Relaxed structures: Fdd2 Ag2O3(010) on C2221 Y3TaO7(010)

3 cells of Ag2O3(010) on 1 of Y3TaO7(010), with [10-3] along [001]; the film is strained by +0.4% and −3.2% in the plane and +1.4% along its normal. The learned potential PET-MAD placed the film on the substrate, for up to three pairs of terminations. DFT then relaxed up to 6 Å on each side of the interface, with the rest of the substrate held and the rest of the film rigid, and the same atoms of each slab alone.

The interface (42 Ag, 119 O, 8 Ta and 24 Y atoms), relaxed in r2SCAN+rVV10:
193
Lattice="7.4245 0 0 0 7.4513 0 0 0 60.48" pbc="T T F"
O 1.857 7.445 7.627
Y 1.898 1.614 8.906
Y 1.816 5.825 8.909
O 1.857 3.72 9.655
O 7.311 1.581 9.914
O 3.827 5.861 9.919
O 3.884 1.573 9.954
O 7.254 5.867 9.962
O 1.857 7.448 10.53
Ta 3.769 0.025 11.093
Ta 7.372 7.423 11.093
Y 0.109 3.518 11.176
Y 3.6 3.925 11.181
O 5.569 7.449 11.862
O 5.569 3.727 12.271
O 0.178 1.525 12.467
O 1.853 3.727 12.534
O 3.531 5.932 12.472
O 3.42 1.295 12.555
O 0.297 6.171 12.564
Y 5.521 1.727 13.569
Y 5.618 5.725 13.568
Y 1.804 1.944 13.935
Y 1.91 5.505 13.94
O 5.568 0 14.936
O 1.856 0 15.038
O 3.9 2.202 15.101
O 7.117 2.353 15.054
O 4.02 5.098 15.054
O 7.236 5.249 15.101
O 1.856 3.726 15.684
Y 3.712 0.195 16.389
Ta 0 3.718 16.389
Ta 3.712 3.733 16.389
Y 0 7.256 16.389
O 5.568 3.726 17.093
O 5.568 0 17.74
O 3.524 2.202 17.677
O 0.308 2.353 17.724
O 3.405 5.098 17.724
O 0.188 5.249 17.677
O 1.856 0 17.841
Y 5.622 1.991 18.821
Y 5.515 5.46 18.821
Y 1.91 1.735 19.189
Y 1.802 5.716 19.189
O 5.568 3.726 20.169
O 4.02 1.372 20.287
O 7.236 1.524 20.334
O 1.856 3.726 20.271
O 3.9 5.928 20.334
O 7.117 6.079 20.287
O 1.856 0 20.918
Ta 3.712 0.008 21.622
Y 0 3.531 21.622
Y 3.712 3.921 21.622
Ta 0 7.444 21.622
O 5.568 0 22.327
O 0.188 1.524 22.91
O 3.524 5.928 22.91
O 3.405 1.372 22.957
O 5.568 3.726 22.973
O 0.308 6.079 22.957
O 1.856 3.726 23.075
Y 5.618 5.666 24.042
Y 5.513 1.778 24.055
Y 1.795 2.007 24.441
Y 1.919 5.435 24.449
O 4.032 4.91 25.411
O 5.529 7.435 25.404
O 7.122 2.389 25.494
O 7.247 5.231 25.514
O 3.881 2.184 25.566
O 1.869 0.001 25.68
O 1.849 3.71 26.197
Y 7.309 7.253 26.714
Y 3.809 0.283 26.807
Ta 0.029 3.705 26.95
Ta 3.676 3.728 26.928
O 5.563 3.714 27.514
O 3.522 5.348 27.977
O 0.211 2.196 28.11
O 0.08 5.37 28.052
O 5.602 0.061 28.176
O 3.641 2.142 28.176
Y 5.459 5.517 29.002
Y 5.728 1.959 29.261
O 5.96 3.841 30.256
O 7.139 1.132 31.042
O 2.129 3.621 31.199
O 4.828 6.081 31.162
Ag 2.217 1.733 31.574
Ag 4.696 4.121 31.682
Ag 7.32 6.717 31.742
O 4.639 2.113 31.769
O 2.251 7.218 31.805
O 7.274 4.86 32.257
Ag 6.508 2.062 32.69
Ag 4.064 7.06 32.721
Ag 1.658 4.585 32.847
O 1.014 2.012 33.291
O 3.595 4.483 33.323
O 5.963 7.071 33.377
O 3.487 0.725 34.326
O 5.979 3.179 34.331
O 1.069 5.755 34.415
Ag 1.525 0.817 34.843
Ag 4.027 3.29 34.863
Ag 6.482 5.799 34.869
O 7.116 0.911 35.496
O 2.172 3.41 35.475
O 4.63 5.881 35.489
Ag 4.514 0.291 36.058
Ag 7.001 2.775 36.054
Ag 2.06 5.268 36.082
O 4.46 2.273 36.528
O 6.935 4.757 36.528
O 1.985 7.241 36.528
O 0.747 2.273 37.652
O 3.221 4.757 37.652
O 5.696 7.241 37.652
Ag 0.818 0.283 38.113
Ag 3.293 2.767 38.113
Ag 5.768 5.251 38.113
O 3.401 0.905 38.727
O 5.876 3.389 38.727
O 0.926 5.873 38.727
Ag 5.258 0.805 39.341
Ag 0.309 3.289 39.341
Ag 2.784 5.773 39.341
O 7.242 0.757 39.803
O 2.292 3.241 39.803
O 4.767 5.725 39.803
O 4.765 1.998 40.917
O 7.24 4.482 40.917
O 2.29 6.966 40.917
Ag 2.783 2.049 41.38
Ag 5.257 4.532 41.38
Ag 0.308 7.016 41.38
O 0.927 2.146 41.996
O 3.402 4.63 41.996
O 5.877 7.113 41.996
Ag 5.765 1.524 42.608
Ag 0.816 4.008 42.608
Ag 3.29 6.492 42.608
O 3.223 1.031 43.067
O 5.698 3.515 43.067
O 0.748 5.999 43.067
O 6.934 1.031 44.192
O 1.984 3.515 44.192
O 4.459 5.999 44.192
Ag 2.056 1.525 44.652
Ag 4.531 4.009 44.652
Ag 7.005 6.492 44.652
O 4.639 2.147 45.266
O 7.114 4.631 45.266
O 2.164 7.114 45.266
Ag 6.496 2.047 45.88
Ag 1.546 4.531 45.88
Ag 4.021 7.015 45.88
O 1.055 1.999 46.342
O 3.53 4.483 46.342
O 6.004 6.967 46.342
O 3.528 0.756 47.456
O 6.003 3.24 47.456
O 1.053 5.724 47.456
Ag 1.541 0.789 47.922
Ag 4.015 3.273 47.922
Ag 6.49 5.757 47.922
O 7.103 0.917 48.502
O 2.154 3.401 48.502
O 4.628 5.885 48.502
Ag 4.546 0.293 49.144
Ag 7.021 2.777 49.144
Ag 2.071 5.261 49.144
O 4.466 2.278 49.646
O 6.941 4.762 49.646
O 1.991 7.245 49.646
O 0.851 2.341 50.635
O 3.325 4.825 50.635
O 5.8 7.309 50.635
Ag 0.844 0.425 51.255
Ag 3.319 2.909 51.255
Ag 5.794 5.393 51.255
O 3.479 1.071 52.128
O 5.954 3.555 52.128
O 1.004 6.039 52.128
Ag 5.439 1.162 52.382
Ag 0.489 3.646 52.382
Ag 2.964 6.129 52.382
O 7.361 1.246 52.827
O 2.411 3.729 52.827
O 4.886 6.213 52.827

The strained slab of Fdd2 Ag2O3(010) alone (42 Ag and 63 O atoms), relaxed in r2SCAN+rVV10:
105
Lattice="7.4245 0 0 0 7.4513 0 0 0 35.84" pbc="T T F"
O 7.332 1.101 7.106
O 2.382 3.585 7.106
O 4.857 6.068 7.106
Ag 2.331 1.677 7.565
Ag 4.806 4.161 7.565
Ag 7.281 6.644 7.565
O 4.757 2.224 7.871
O 7.232 4.708 7.871
O 2.282 7.191 7.871
Ag 6.615 2.07 8.666
Ag 1.666 4.554 8.666
Ag 4.141 7.038 8.666
O 1.096 2.073 9.287
O 3.571 4.557 9.287
O 6.046 7.041 9.287
O 3.533 0.727 10.267
O 6.007 3.211 10.267
O 1.058 5.694 10.267
Ag 1.565 0.824 10.786
Ag 4.039 3.308 10.786
Ag 6.514 5.792 10.786
O 7.143 0.918 11.418
O 2.193 3.401 11.418
O 4.668 5.885 11.418
Ag 4.543 0.294 11.982
Ag 7.018 2.778 11.982
Ag 2.068 5.262 11.982
O 4.474 2.268 12.45
O 6.949 4.752 12.45
O 1.999 7.236 12.45
O 0.76 2.268 13.575
O 3.235 4.752 13.575
O 5.71 7.236 13.575
Ag 0.832 0.278 14.035
Ag 3.307 2.762 14.035
Ag 5.782 5.246 14.035
O 3.415 0.9 14.649
O 5.89 3.384 14.649
O 0.94 5.868 14.649
Ag 5.272 0.8 15.263
Ag 0.322 3.284 15.263
Ag 2.797 5.768 15.263
O 7.255 0.752 15.725
O 2.306 3.236 15.725
O 4.781 5.72 15.725
O 4.779 1.993 16.839
O 7.254 4.477 16.839
O 2.304 6.961 16.839
Ag 2.796 2.044 17.303
Ag 5.271 4.527 17.303
Ag 0.321 7.011 17.303
O 0.941 2.141 17.919
O 3.416 4.625 17.919
O 5.891 7.108 17.919
Ag 5.779 1.519 18.531
Ag 0.829 4.003 18.531
Ag 3.304 6.487 18.531
O 3.236 1.026 18.989
O 5.711 3.51 18.989
O 0.762 5.994 18.989
O 6.947 1.026 20.114
O 1.998 3.51 20.114
O 4.473 5.994 20.114
Ag 2.07 1.52 20.574
Ag 4.544 4.004 20.574
Ag 7.019 6.488 20.574
O 4.652 2.142 21.189
O 7.127 4.626 21.189
O 2.178 7.11 21.189
Ag 6.51 2.042 21.802
Ag 1.56 4.526 21.802
Ag 4.035 7.01 21.802
O 1.068 1.994 22.264
O 3.543 4.478 22.264
O 6.018 6.962 22.264
O 3.542 0.752 23.378
O 6.016 3.235 23.378
O 1.067 5.719 23.378
Ag 1.554 0.784 23.844
Ag 4.029 3.268 23.844
Ag 6.504 5.752 23.844
O 7.117 0.912 24.424
O 2.167 3.396 24.424
O 4.642 5.88 24.424
Ag 4.56 0.289 25.066
Ag 7.034 2.772 25.066
Ag 2.085 5.256 25.066
O 4.479 2.273 25.568
O 6.954 4.757 25.568
O 2.005 7.24 25.568
O 0.864 2.336 26.558
O 3.339 4.82 26.558
O 5.814 7.304 26.558
Ag 0.858 0.42 27.177
Ag 3.333 2.904 27.177
Ag 5.808 5.388 27.177
O 3.492 1.066 28.051
O 5.967 3.55 28.051
O 1.018 6.034 28.051
Ag 5.453 1.157 28.304
Ag 0.503 3.641 28.304
Ag 2.978 6.125 28.304
O 7.375 1.241 28.749
O 2.425 3.725 28.749
O 4.9 6.208 28.749
